Relaxed point defects in Cd2Ge2As3P (C2)

Each is one defect in a periodic cell, named by the atoms that it adds and removes. Nearby atoms may have rearranged, and its site needn't be the most stable one. Unless it was free, the lattice is the bulk crystal's, which may come from another functional.

Ta in place of one Ge atom (As18Cd12Ge11P6Ta, charge +1), loosely relaxed in r2SCAN+rVV10:
48
Lattice="-3.5676 8.8811 -5.2092 3.5676 8.8811 5.2092 5.4028 0 -10.4432" pbc="T T T"
As 3.052 10.335 -11.956
As 3.018 4.476 -11.855
Cd 0.992 8.903 -11.096
As 5.331 13.571 -10.426
Cd 3.557 5.892 -9.7
Cd 3.46 11.799 -9.75
As 1.56 7.451 -8.989
Ta 5.917 3.083 -8.459
Ge 5.932 8.986 -8.47
Ge 5.933 14.86 -8.44
P 4.042 10.213 -7.846
P 4.09 16.136 -7.796
P 3.977 4.257 -7.732
Ge 2.174 8.972 -7.195
Ge 2.196 14.887 -7.217
Ge 2.061 3.031 -7.15
As 0.308 10.44 -6.666
As 6.609 7.534 -6.644
Cd 4.608 5.998 -5.935
Cd -1.637 8.846 -5.908
Cd 4.564 11.83 -5.937
As 2.669 1.713 -5.204
As 2.691 7.647 -5.227
As 2.685 13.559 -5.232
Cd 0.835 5.91 -4.522
Cd 7.17 8.909 -4.465
Cd 0.789 11.868 -4.511
As 5.075 4.515 -3.809
As -1.173 7.422 -3.765
As 5.113 10.421 -3.788
Ge 3.215 3.055 -3.255
Ge 3.237 8.964 -3.258
Ge 3.232 14.894 -3.275
P 1.347 4.29 -2.626
P 1.331 10.196 -2.641
P 1.387 16.171 -2.616
Ge -0.542 3.043 -2.061
Ge -0.459 8.866 -1.955
Ge -0.478 14.981 -1.918
As 3.915 7.476 -1.461
As 3.795 13.402 -1.449
Cd 1.948 5.909 -0.775
Cd 1.776 11.869 -0.779
As 0.07 1.771 -0.068
As 0.062 7.587 0.038
Cd 4.35 8.885 0.715
As 2.352 10.447 1.361
As 2.39 4.608 1.5

Ta in place of one Ge atom (As18Cd12Ge11P6Ta, charge -1), loosely relaxed in r2SCAN+rVV10:
48
Lattice="-3.5676 8.8811 -5.2092 3.5676 8.8811 5.2092 5.4028 0 -10.4432" pbc="T T T"
As 3.044 4.486 -11.906
As 3.033 10.348 -11.869
Cd 0.948 8.921 -11.114
As 5.305 13.627 -10.448
Cd 3.553 5.868 -9.709
Cd 3.484 11.825 -9.744
As 1.567 7.47 -9.012
Ge 5.927 8.971 -8.488
Ge 5.914 14.886 -8.46
Ta 5.919 3.035 -8.448
P 4.017 4.268 -7.765
P 4.063 10.228 -7.843
P 4.058 16.171 -7.83
Ge 2.06 3.116 -7.189
Ge 2.184 8.993 -7.211
Ge 2.187 14.903 -7.233
As 6.612 7.545 -6.654
As 0.343 10.482 -6.672
Cd 4.612 5.995 -5.995
Cd -1.593 8.874 -5.893
Cd 4.615 11.845 -5.936
As 2.632 1.747 -5.24
As 2.688 7.648 -5.246
As 2.727 13.585 -5.246
Cd 0.807 5.911 -4.55
Cd 7.162 8.967 -4.504
Cd 0.826 11.905 -4.49
As 5.076 4.534 -3.831
As 5.086 10.433 -3.769
As -1.173 7.437 -3.747
Ge 3.212 3.068 -3.284
Ge 3.219 8.968 -3.276
Ge 3.233 14.933 -3.279
P 1.336 4.285 -2.664
P 1.308 10.168 -2.656
P 1.413 16.226 -2.615
Ge -0.534 2.985 -2.063
Ge -0.472 14.991 -1.999
Ge -0.502 8.881 -1.907
As 3.889 7.469 -1.474
As 3.722 13.403 -1.467
Cd 1.953 5.843 -0.763
Cd 1.692 11.875 -0.798
As 0.106 1.743 -0.045
As 0.078 7.544 0.036
Cd 4.334 8.903 0.691
As 2.315 10.449 1.305
As 2.384 4.556 1.489

Ta in place of one Ge atom (As18Cd12Ge11P6Ta, charge -3), loosely relaxed in r2SCAN+rVV10:
48
Lattice="-3.5676 8.8811 -5.2092 3.5676 8.8811 5.2092 5.4028 0 -10.4432" pbc="T T T"
As 3.075 4.464 -11.903
As 2.783 10.44 -11.744
Cd 0.861 8.814 -11.105
As 5.371 7.442 -10.366
Cd 3.387 5.849 -9.681
Cd 3.509 11.891 -9.706
As 1.49 7.509 -8.941
Ge 5.898 8.892 -8.507
Ta 5.989 3.065 -8.389
Ge 5.905 14.847 -8.441
P 4.012 16.143 -7.868
P 4.043 4.315 -7.798
P 4.062 10.209 -7.841
Ge 2.121 3.173 -7.178
Ge 2.17 9.021 -7.165
Ge 2.14 14.939 -7.197
As 6.611 7.562 -6.597
As 0.327 10.508 -6.628
Cd 4.61 5.964 -5.978
Cd 4.692 11.784 -5.927
Cd -1.551 8.831 -5.793
As 2.855 13.651 -5.251
As 2.606 1.741 -5.244
As 2.687 7.617 -5.248
Cd 0.732 5.934 -4.53
Cd 7.26 9.017 -4.481
Cd 0.959 12.001 -4.517
As 5.072 4.536 -3.774
As 5.186 10.447 -3.734
As -1.069 13.455 -3.674
As -1.202 7.455 -3.61
Ge 3.201 3.051 -3.283
Ge 3.264 8.994 -3.311
Ge 3.191 14.958 -3.209
P 1.283 10.051 -2.873
P 1.325 4.274 -2.688
P 1.38 16.289 -2.588
Ge -0.527 2.905 -2.055
Ge -0.473 15.02 -1.948
Ge -0.602 8.998 -1.754
As 3.813 7.473 -1.463
As 3.707 13.365 -1.447
Cd 1.671 11.724 -1.01
Cd 1.878 5.792 -0.728
As 0.004 13.588 -0.027
As 0.21 1.758 0.058
Cd 4.251 8.945 0.69
As 2.194 10.453 1.234

Ta in place of one Ge atom (As18Cd12Ge11P6Ta, charge -2, atomic moments summing to 0.6 μB), loosely relaxed in r2SCAN+rVV10:
48
Lattice="-3.5676 8.8811 -5.2092 3.5676 8.8811 5.2092 5.4028 0 -10.4432" pbc="T T T"
As 3.054 4.496 -11.916
As 2.981 10.371 -11.825
Cd 0.953 8.891 -11.117
As 5.302 13.634 -10.456
Cd 3.517 5.881 -9.71
Cd 3.494 11.823 -9.719
As 1.542 7.483 -8.988
Ge 5.921 8.949 -8.492
Ge 5.905 14.888 -8.463
Ta 5.92 3.049 -8.438
P 4.012 4.321 -7.774
P 4.069 10.222 -7.824
P 4.04 16.173 -7.847
Ge 2.071 3.16 -7.198
Ge 2.18 9.002 -7.194
Ge 2.18 14.918 -7.221
As 6.603 7.52 -6.659
As 0.337 10.487 -6.661
Cd 4.593 5.981 -5.967
Cd -1.603 8.877 -5.885
Cd 4.64 11.851 -5.926
As 2.651 1.763 -5.262
As 2.675 7.648 -5.234
As 2.75 13.601 -5.245
Cd 0.777 5.92 -4.538
Cd 7.152 8.961 -4.525
Cd 0.838 11.934 -4.498
As 5.084 4.529 -3.802
As 5.093 10.441 -3.756
As -1.189 7.457 -3.723
Ge 3.211 3.065 -3.284
Ge 3.212 8.992 -3.279
Ge 3.221 14.94 -3.257
P 1.325 4.271 -2.674
P 1.29 10.164 -2.683
P 1.408 16.248 -2.622
Ge -0.539 2.952 -2.047
Ge -0.469 14.984 -2.028
Ge -0.541 8.919 -1.875
As 3.877 7.483 -1.477
As 3.7 13.397 -1.449
Cd 1.941 5.85 -0.781
Cd 1.663 11.854 -0.813
As 0.109 1.717 -0.008
As 0.052 7.537 0.029
Cd 4.348 8.929 0.676
As 2.3 10.438 1.291
As 2.39 4.564 1.445

Ta in place of one Ge atom (As18Cd12Ge11P6Ta, atomic moments summing to 0.7 μB), loosely relaxed in r2SCAN+rVV10:
48
Lattice="-3.5676 8.8811 -5.2092 3.5676 8.8811 5.2092 5.4028 0 -10.4432" pbc="T T T"
As 3.031 4.48 -11.876
As 3.065 10.347 -11.9
Cd 0.989 8.915 -11.104
As 5.318 13.589 -10.429
Cd 3.555 5.881 -9.699
Cd 3.47 11.801 -9.734
As 1.56 7.462 -8.996
Ta 5.914 3.065 -8.452
Ge 5.933 8.971 -8.472
Ge 5.93 14.869 -8.45
P 4.057 10.214 -7.833
P 4.084 16.147 -7.805
P 3.967 4.258 -7.748
Ge 2.055 3.063 -7.156
Ge 2.181 8.978 -7.194
Ge 2.199 14.89 -7.217
As 0.323 10.453 -6.661
As 6.61 7.528 -6.642
Cd 4.606 5.984 -5.965
Cd -1.631 8.867 -5.893
Cd 4.594 11.832 -5.926
As 2.657 1.721 -5.213
As 2.694 7.642 -5.228
As 2.71 13.564 -5.232
Cd 0.826 5.907 -4.53
Cd 7.175 8.93 -4.481
Cd 0.806 11.88 -4.496
As 5.077 4.521 -3.813
As -1.169 7.426 -3.759
As 5.106 10.419 -3.768
Ge 3.217 3.056 -3.261
Ge 3.231 8.961 -3.256
Ge 3.234 14.907 -3.27
P 1.344 4.285 -2.637
P 1.318 10.173 -2.644
P 1.399 16.189 -2.601
Ge -0.541 3.017 -2.07
Ge -0.484 8.866 -1.927
Ge -0.474 14.977 -1.947
As 3.909 7.467 -1.458
As 3.757 13.394 -1.449
Cd 1.958 5.872 -0.758
Cd 1.733 11.864 -0.786
As 0.065 1.767 -0.078
As 0.074 7.561 0.041
Cd 4.35 8.886 0.716
As 2.336 10.442 1.335
As 2.406 4.586 1.506

Ta in place of one Ge atom (As18Cd12Ge11P6Ta, charge +1), loosely relaxed in HSE06:
48
Lattice="-3.5676 8.8811 -5.2092 3.5676 8.8811 5.2092 5.4028 0 -10.4432" pbc="T T T"
As 3.044 10.345 -11.98
As 3.013 4.478 -11.866
Cd 0.989 8.903 -11.099
As 5.336 13.576 -10.426
Cd 3.46 11.801 -9.761
Cd 3.559 5.894 -9.712
As 1.563 7.452 -8.991
Ta 5.918 3.084 -8.46
Ge 5.938 8.993 -8.471
Ge 5.935 14.868 -8.445
P 4.042 10.205 -7.849
P 4.084 16.127 -7.798
P 3.991 4.243 -7.745
Ge 2.069 3.033 -7.159
Ge 2.17 8.976 -7.199
Ge 2.187 14.889 -7.216
As 6.603 7.53 -6.653
As 0.302 10.437 -6.667
Cd 4.609 5.993 -5.932
Cd -1.641 8.848 -5.901
Cd 4.562 11.833 -5.934
As 2.672 1.728 -5.208
As 2.694 7.66 -5.228
As 2.683 13.573 -5.229
Cd 0.837 5.911 -4.526
Cd 7.17 8.909 -4.472
Cd 0.788 11.863 -4.514
As 5.081 4.512 -3.806
As -1.17 7.428 -3.76
As 5.117 10.418 -3.788
Ge 3.22 3.055 -3.255
Ge 3.24 8.969 -3.257
Ge 3.239 14.894 -3.269
P 1.347 4.275 -2.622
P 1.328 10.183 -2.64
P 1.384 16.154 -2.612
Ge -0.543 3.045 -2.046
Ge -0.468 8.871 -1.948
Ge -0.488 14.975 -1.919
As 3.905 7.474 -1.462
As 3.798 13.395 -1.449
Cd 1.942 5.9 -0.762
Cd 1.779 11.863 -0.77
As 0.079 1.793 -0.048
As 0.065 7.593 0.041
Cd 4.356 8.885 0.711
As 2.361 10.451 1.37
As 2.373 4.589 1.516

Ta in place of one Ge atom (As18Cd12Ge11P6Ta, atomic moments summing to 0.7 μB), loosely relaxed in HSE06:
48
Lattice="-3.5676 8.8811 -5.2092 3.5676 8.8811 5.2092 5.4028 0 -10.4432" pbc="T T T"
As 3.03 4.482 -11.884
As 3.069 10.346 -11.914
Cd 0.991 8.914 -11.109
As 5.325 13.595 -10.433
Cd 3.552 5.889 -9.709
Cd 3.473 11.803 -9.745
As 1.557 7.464 -8.994
Ta 5.916 3.063 -8.454
Ge 5.935 8.973 -8.475
Ge 5.931 14.872 -8.455
P 3.966 4.249 -7.76
P 4.058 10.207 -7.835
P 4.08 16.139 -7.811
Ge 2.061 3.061 -7.161
Ge 2.182 8.977 -7.196
Ge 2.196 14.889 -7.216
As 6.607 7.521 -6.654
As 0.323 10.448 -6.666
Cd 4.607 5.975 -5.962
Cd -1.636 8.874 -5.886
Cd 4.597 11.833 -5.923
As 2.663 1.732 -5.217
As 2.7 7.65 -5.23
As 2.714 13.576 -5.23
Cd 0.828 5.909 -4.535
Cd 7.164 8.927 -4.494
Cd 0.811 11.877 -4.504
As 5.08 4.517 -3.807
As -1.168 7.427 -3.755
As 5.101 10.415 -3.764
Ge 3.221 3.054 -3.26
Ge 3.229 8.958 -3.253
Ge 3.236 14.91 -3.266
P 1.347 4.276 -2.637
P 1.321 10.167 -2.643
P 1.396 16.182 -2.599
Ge -0.541 3.023 -2.065
Ge -0.483 8.869 -1.931
Ge -0.477 14.976 -1.947
As 3.905 7.46 -1.461
As 3.767 13.393 -1.455
Cd 1.745 11.861 -0.777
Cd 1.952 5.866 -0.744
As 0.055 1.78 -0.077
As 0.074 7.571 0.037
Cd 4.356 8.888 0.707
As 2.344 10.44 1.347
As 2.409 4.577 1.52

Ta in place of one Ge atom (As18Cd12Ge11P6Ta, charge -1), loosely relaxed in HSE06:
48
Lattice="-3.5676 8.8811 -5.2092 3.5676 8.8811 5.2092 5.4028 0 -10.4432" pbc="T T T"
As 3.039 4.487 -11.91
As 3.031 10.363 -11.896
Cd 0.96 8.929 -11.125
As 5.306 13.636 -10.449
Cd 3.484 11.819 -9.757
Cd 3.555 5.865 -9.709
As 1.565 7.473 -9.017
Ta 5.918 3.034 -8.459
Ge 5.934 8.97 -8.492
Ge 5.924 14.89 -8.465
P 4.024 4.249 -7.771
P 4.066 10.214 -7.844
P 4.061 16.156 -7.836
Ge 2.065 3.121 -7.195
Ge 2.18 8.994 -7.215
Ge 2.184 14.905 -7.229
As 6.605 7.533 -6.661
As 0.339 10.478 -6.67
Cd 4.608 5.982 -5.993
Cd -1.609 8.889 -5.883
Cd 4.613 11.843 -5.93
As 2.639 1.763 -5.246
As 2.691 7.66 -5.246
As 2.727 13.597 -5.242
Cd 0.808 5.912 -4.552
Cd 7.165 8.967 -4.514
Cd 0.816 11.906 -4.492
As 5.085 4.53 -3.825
As 5.091 10.431 -3.763
As -1.168 7.447 -3.743
Ge 3.221 3.066 -3.282
Ge 3.223 8.97 -3.272
Ge 3.236 14.935 -3.273
P 1.341 4.273 -2.662
P 1.307 10.156 -2.656
P 1.407 16.212 -2.605
Ge -0.535 2.993 -2.054
Ge -0.481 14.985 -1.999
Ge -0.513 8.894 -1.904
As 3.881 7.463 -1.474
As 3.723 13.397 -1.467
Cd 1.696 11.87 -0.792
Cd 1.947 5.833 -0.743
As 0.097 1.77 -0.04
As 0.075 7.553 0.031
Cd 4.344 8.903 0.689
As 2.325 10.453 1.317
As 2.372 4.544 1.509

Ta in place of one Ge atom (As18Cd12Ge11P6Ta, charge -3), relaxed in HSE06:
48
Lattice="-3.5676 8.8811 -5.2092 3.5676 8.8811 5.2092 5.4028 0 -10.4432" pbc="T T T"
As 3.068 4.467 -11.926
As 2.78 10.452 -11.782
Cd 0.877 8.826 -11.108
As 5.377 7.455 -10.372
Cd 3.4 5.845 -9.698
Cd 3.497 11.878 -9.729
As 1.491 7.501 -8.944
Ge 5.903 8.892 -8.505
Ge 5.909 14.861 -8.454
Ta 5.984 3.078 -8.392
P 4.017 16.136 -7.865
P 4.021 4.301 -7.803
P 4.067 10.204 -7.843
Ge 2.117 3.165 -7.177
Ge 2.175 9.019 -7.174
Ge 2.148 14.934 -7.198
As 6.612 7.545 -6.608
As 0.327 10.495 -6.642
Cd 4.607 5.948 -5.978
Cd 4.682 11.803 -5.922
Cd -1.577 8.856 -5.788
As 2.616 1.754 -5.243
As 2.691 7.634 -5.246
As 2.832 13.651 -5.246
Cd 0.743 5.936 -4.531
Cd 7.242 9.013 -4.482
Cd 0.94 11.973 -4.523
As 5.077 4.53 -3.766
As 5.166 10.447 -3.73
As -1.073 13.442 -3.668
As -1.192 7.459 -3.616
Ge 3.202 3.058 -3.28
Ge 3.254 8.995 -3.303
Ge 3.197 14.952 -3.213
P 1.292 10.066 -2.833
P 1.331 4.276 -2.683
P 1.385 16.272 -2.582
Ge -0.522 2.913 -2.046
Ge -0.469 15.009 -1.955
Ge -0.608 9 -1.762
As 3.822 7.465 -1.477
As 3.718 13.369 -1.45
Cd 1.689 11.743 -0.964
Cd 1.88 5.79 -0.71
As -0.01 13.598 -0.023
As 0.185 1.779 0.082
Cd 4.271 8.931 0.678
As 2.217 10.439 1.257

Ta in place of one Ge atom (As18Cd12Ge11P6Ta, charge -2, atomic moments summing to 0.6 μB), loosely relaxed in HSE06:
48
Lattice="-3.5676 8.8811 -5.2092 3.5676 8.8811 5.2092 5.4028 0 -10.4432" pbc="T T T"
As 3.049 4.495 -11.922
As 2.986 10.379 -11.854
Cd 0.969 8.898 -11.126
As 5.297 13.646 -10.461
Cd 3.522 5.874 -9.71
Cd 3.492 11.818 -9.74
As 1.541 7.481 -8.992
Ge 5.926 8.95 -8.496
Ge 5.91 14.891 -8.469
Ta 5.92 3.041 -8.45
P 4.039 16.159 -7.85
P 4.024 4.299 -7.78
P 4.068 10.208 -7.828
Ge 2.081 3.162 -7.204
Ge 2.173 9.003 -7.197
Ge 2.176 14.916 -7.219
As 6.597 7.513 -6.666
As 0.335 10.487 -6.661
Cd 4.587 5.969 -5.97
Cd -1.617 8.892 -5.881
Cd 4.636 11.849 -5.925
As 2.658 1.776 -5.265
As 2.68 7.664 -5.232
As 2.751 13.612 -5.239
Cd 0.779 5.921 -4.539
Cd 7.158 8.967 -4.532
Cd 0.825 11.935 -4.497
As 5.091 4.526 -3.802
As 5.092 10.442 -3.752
As -1.186 7.465 -3.72
Ge 3.217 3.066 -3.283
Ge 3.213 8.998 -3.274
Ge 3.226 14.938 -3.249
P 1.33 4.264 -2.669
P 1.289 10.161 -2.674
P 1.406 16.233 -2.614
Ge -0.537 2.96 -2.034
Ge -0.479 14.977 -2.036
Ge -0.548 8.929 -1.876
As 3.869 7.48 -1.482
As 3.705 13.389 -1.449
Cd 1.938 5.841 -0.755
Cd 1.668 11.856 -0.797
As 0.106 1.742 -0.001
As 0.049 7.547 0.022
Cd 4.353 8.928 0.674
As 2.308 10.443 1.31
As 2.371 4.546 1.466

S in place of one P atom (As18Cd12Ge12P5S, charge -1), loosely relaxed in r2SCAN+rVV10:
48
Lattice="-3.5676 8.8811 -5.2092 3.5676 8.8811 5.2092 5.4028 0 -10.4432" pbc="T T T"
As 3.084 10.507 -12.056
As 3.072 4.491 -11.876
Cd 1.053 9.041 -11.227
As 5.404 7.534 -10.407
As 5.211 13.618 -10.413
Cd 3.443 11.698 -9.768
Cd 3.424 5.898 -9.658
As 1.486 7.549 -9.019
Ge 6.135 3.466 -8.497
Ge 5.932 8.915 -8.473
Ge 5.912 14.884 -8.456
P 4.071 10.177 -7.827
P 4.075 16.19 -7.841
S 3.659 4.169 -7.727
Ge 2.174 8.973 -7.184
Ge 2.242 14.882 -7.23
Ge 1.783 3.123 -7.048
As 6.599 7.438 -6.671
As 0.365 10.477 -6.611
Cd 4.57 5.884 -5.998
Cd -1.686 8.998 -5.856
Cd 4.74 11.731 -5.934
As 2.98 13.635 -5.272
As 2.642 1.755 -5.205
As 2.687 7.59 -5.241
Cd 0.791 5.896 -4.504
Cd 7.17 8.98 -4.528
Cd 1.268 11.794 -4.516
As 5.101 4.479 -3.815
As -1.193 7.442 -3.779
As -0.676 13.376 -3.833
As 5.046 10.413 -3.68
Ge 3.221 3.064 -3.222
Ge 3.237 8.875 -3.236
Ge 3.187 14.976 -3.248
P 1.357 4.305 -2.602
P 1.363 10.096 -2.593
P 1.38 16.271 -2.567
Ge -0.484 3.011 -1.977
Ge -0.435 14.928 -2.023
Ge -0.548 8.891 -1.949
As 3.918 7.405 -1.447
As 3.496 13.449 -1.389
Cd 1.552 11.806 -0.693
Cd 1.951 5.854 -0.646
As 0.073 1.865 0.083
Cd 4.362 8.898 0.687
As 2.348 10.43 1.409

S in place of one P atom (As36Cd24Ge24P11S, charge +1), relaxed in r2SCAN+rVV10:
96
Lattice="-0.8662 8.8811 -10.4308 12.538 -5.9207 -0.0247 -7.1352 -5.9207 -10.4184" pbc="T T T"
As 0.657 -1.404 -19.456
As -5.617 1.558 -19.423
Ge 1.223 0.032 -17.587
Ge -4.951 3.037 -17.618
As 5.72 -1.415 -17.076
As -0.557 1.579 -17.069
Cd 3.719 -2.977 -16.389
Cd -2.555 0.003 -16.37
As 1.853 -1.258 -15.639
As -4.429 1.716 -15.638
Cd -0.064 -2.964 -14.933
Cd -6.321 0.008 -14.926
Cd 6.232 0.01 -14.924
Cd -0.069 2.98 -14.893
As 4.224 -4.373 -14.22
As -2.039 -1.402 -14.212
As 4.22 1.538 -14.233
As -2.055 4.531 -14.206
Ge 2.369 -5.84 -13.663
Ge -3.891 -2.879 -13.676
Ge 2.36 0.086 -13.666
Ge -3.896 3.046 -13.664
P 0.49 -4.589 -13.039
P -5.771 -1.631 -13.044
P 6.755 -1.638 -13.048
P 0.482 1.327 -13.035
Ge 4.893 -8.798 -12.431
Ge -1.392 -5.837 -12.407
Ge 4.873 -2.883 -12.415
Ge -1.391 0.073 -12.397
Ge 4.875 3.047 -12.427
Ge -1.387 6.006 -12.394
As 3.026 -7.356 -11.86
As -3.251 -4.371 -11.867
As 3.015 -1.416 -11.869
As 9.285 1.545 -11.888
As -3.238 1.555 -11.859
As 3.016 4.507 -11.879
Cd 0.993 -8.869 -11.182
Cd -5.243 -5.915 -11.152
Cd 7.295 -5.9 -11.212
Cd 1.014 -2.954 -11.152
Cd 7.285 0.007 -11.17
Cd 1.016 2.973 -11.16
As 5.38 -10.142 -10.453
As 5.403 1.713 -10.453
As -0.877 -7.17 -10.434
As 5.43 -4.202 -10.437
As -0.867 -1.249 -10.417
As -0.864 4.672 -10.427
Cd 3.501 -5.86 -9.767
Cd -2.758 -2.953 -9.718
Cd 3.509 0.015 -9.72
Cd 9.772 2.938 -9.724
Cd -2.755 2.974 -9.705
Cd 3.502 5.926 -9.723
As 7.793 -7.295 -9.028
As 1.524 -4.365 -8.983
As 7.797 -1.4 -9.008
As 1.524 1.562 -9.003
Ge 6.021 -8.849 -8.51
Ge -0.344 -5.833 -8.474
Ge 5.939 -2.86 -8.471
Ge -0.328 0.092 -8.454
Ge 5.93 3.041 -8.475
Ge -0.329 5.998 -8.457
S 4.057 -7.637 -7.832
P -2.216 -4.583 -7.825
P 4.057 -1.623 -7.838
P -2.213 1.334 -7.824
P 10.324 1.314 -7.845
P 4.056 4.293 -7.84
Ge 8.462 -5.841 -7.191
Ge 2.179 -2.861 -7.188
Ge 8.446 0.075 -7.191
Ge 2.18 3.042 -7.191
As 6.586 -4.379 -6.685
As 0.316 -1.405 -6.652
As 6.587 1.547 -6.669
As 0.321 4.507 -6.653
Cd 10.857 -2.945 -5.968
Cd 4.582 0.017 -5.953
Cd 4.591 -5.853 -5.899
Cd -1.676 -2.949 -5.943
As 8.98 -7.172 -5.223
As 2.67 -4.196 -5.215
As 8.971 -1.257 -5.216
As 2.701 1.712 -5.221
Cd 7.068 -2.955 -4.522
Cd 0.814 0.011 -4.498
As 11.361 -4.364 -3.81
As 5.09 -1.401 -3.799
Ge 9.508 -5.831 -3.256
Ge 3.238 -2.868 -3.244
P 7.619 -4.591 -2.64
P 1.352 -1.628 -2.617

S in place of one P atom (As36Cd24Ge24P11S, atomic moments summing to 0.6 μB), loosely relaxed in r2SCAN+rVV10:
96
Lattice="-0.8662 8.8811 -10.4308 12.538 -5.9207 -0.0247 -7.1352 -5.9207 -10.4184" pbc="T T T"
As 0.615 -1.362 -19.364
As -5.616 1.56 -19.419
Ge -4.968 3.053 -17.611
Ge 1.115 0.17 -17.526
As 5.74 -1.364 -17.151
As -0.784 1.582 -17.004
Cd 3.713 -2.883 -16.42
Cd -2.716 -0.047 -16.334
As 1.79 -1.245 -15.647
As -4.508 1.741 -15.614
Cd -0.059 -2.975 -14.919
Cd -6.375 0.007 -14.893
Cd 6.22 -0.012 -14.949
Cd -0.088 2.996 -14.912
As 4.209 1.527 -14.253
As 4.191 -4.337 -14.239
As -2.045 -1.417 -14.2
As -2.062 4.555 -14.19
Ge 2.369 -5.846 -13.658
Ge -3.901 -2.882 -13.667
Ge 2.349 0.066 -13.679
Ge -3.9 3.063 -13.665
P 0.488 1.341 -13.052
P 0.479 -4.617 -13.04
P -5.777 -1.629 -13.028
P 6.761 -1.621 -13.038
Ge 4.9 -8.81 -12.404
Ge -1.393 -5.868 -12.403
Ge 4.885 -2.882 -12.414
Ge -1.378 0.087 -12.406
Ge 4.876 3.027 -12.442
Ge -1.399 6.027 -12.377
As -3.253 -4.398 -11.88
As 3.027 -1.42 -11.869
As -3.229 1.569 -11.869
As 3.022 4.495 -11.889
As 3.03 -7.355 -11.848
As 9.301 1.599 -11.84
Cd -5.258 -5.93 -11.164
Cd 7.304 -5.885 -11.198
Cd 1.063 -3.004 -11.158
Cd 7.305 0.029 -11.168
Cd 1.011 2.972 -11.165
Cd 1.009 -8.891 -11.142
As -0.779 -1.235 -10.451
As 5.392 1.702 -10.461
As 5.446 -10.114 -10.429
As -0.877 -7.186 -10.421
As 5.41 -4.215 -10.434
As -0.862 4.681 -10.42
Cd -2.62 -2.988 -9.772
Cd 3.522 -5.914 -9.701
Cd 3.512 0.003 -9.717
Cd -2.751 2.976 -9.7
Cd 9.777 3.052 -9.669
Cd 3.497 5.916 -9.726
As -4.525 -1.351 -9.057
As 1.514 -4.408 -8.97
As 7.798 -1.395 -9
As 1.526 1.557 -9.006
Ge 6.138 -8.704 -8.557
Ge 5.943 -2.872 -8.474
Ge -0.32 0.089 -8.459
Ge 5.924 3.036 -8.486
Ge -0.337 6.019 -8.453
Ge -0.386 -5.845 -8.444
S 4.073 -7.697 -7.85
P -2.23 -4.571 -7.821
P 4.056 -1.64 -7.836
P 10.32 1.341 -7.838
P -2.177 1.357 -7.809
P 4.035 4.271 -7.849
Ge 8.502 -5.826 -7.206
Ge 2.178 -2.884 -7.197
Ge 8.449 0.088 -7.183
Ge 2.167 3.033 -7.192
As 6.59 -4.402 -6.696
As 0.323 -1.412 -6.658
As 6.576 1.546 -6.669
As 0.328 4.525 -6.653
Cd 4.58 -5.923 -5.984
Cd 4.575 0.005 -5.953
Cd -1.687 -2.94 -5.941
Cd 10.872 -2.926 -5.948
As 8.972 -7.163 -5.221
As 2.691 -4.23 -5.239
As 8.964 -1.258 -5.215
As 2.695 1.708 -5.218
Cd 7.072 -2.983 -4.531
Cd 0.806 0.003 -4.495
As 11.361 -4.361 -3.798
As 5.088 -1.428 -3.803
Ge 3.233 -2.9 -3.263
Ge 9.507 -5.831 -3.249
P 7.62 -4.591 -2.624
P 1.355 -1.648 -2.626

S in place of one P atom (As18Cd12Ge12P5S, charge -1), relaxed in HSE06:
48
Lattice="-3.5676 8.8811 -5.2092 3.5676 8.8811 5.2092 5.4028 0 -10.4432" pbc="T T T"
As 3.098 10.487 -12.054
As 3.071 4.489 -11.886
Cd 1.057 9.034 -11.229
As 5.417 7.532 -10.4
As 5.234 13.625 -10.42
Cd 3.458 11.716 -9.778
Cd 3.413 5.913 -9.684
As 1.48 7.552 -9.019
Ge 6.117 3.456 -8.461
Ge 5.932 8.914 -8.469
Ge 5.918 14.885 -8.459
P 4.072 10.173 -7.829
P 4.075 16.177 -7.848
S 3.597 4.214 -7.721
Ge 2.176 8.975 -7.19
Ge 2.235 14.89 -7.228
Ge 1.788 3.11 -7.058
As 6.595 7.423 -6.676
As 0.364 10.471 -6.624
Cd 4.56 5.883 -5.983
Cd -1.685 8.994 -5.857
Cd 4.73 11.745 -5.931
As 2.965 13.642 -5.274
As 2.65 1.763 -5.208
As 2.684 7.609 -5.238
Cd 0.787 5.903 -4.504
Cd 7.178 8.972 -4.544
Cd 1.241 11.799 -4.524
As 5.107 4.481 -3.807
As -1.191 7.45 -3.767
As -0.7 13.359 -3.818
As 5.053 10.409 -3.688
Ge 3.192 14.97 -3.254
Ge 3.226 3.067 -3.225
Ge 3.235 8.887 -3.239
P 1.357 4.295 -2.6
P 1.36 10.095 -2.595
P 1.383 16.253 -2.57
Ge -0.482 3.006 -1.967
Ge -0.437 14.922 -2.025
Ge -0.535 8.885 -1.931
As 3.914 7.415 -1.453
As 3.517 13.444 -1.397
Cd 1.581 11.806 -0.692
Cd 1.961 5.847 -0.637
As 0.082 1.865 0.089
Cd 4.362 8.898 0.688
As 2.348 10.427 1.42
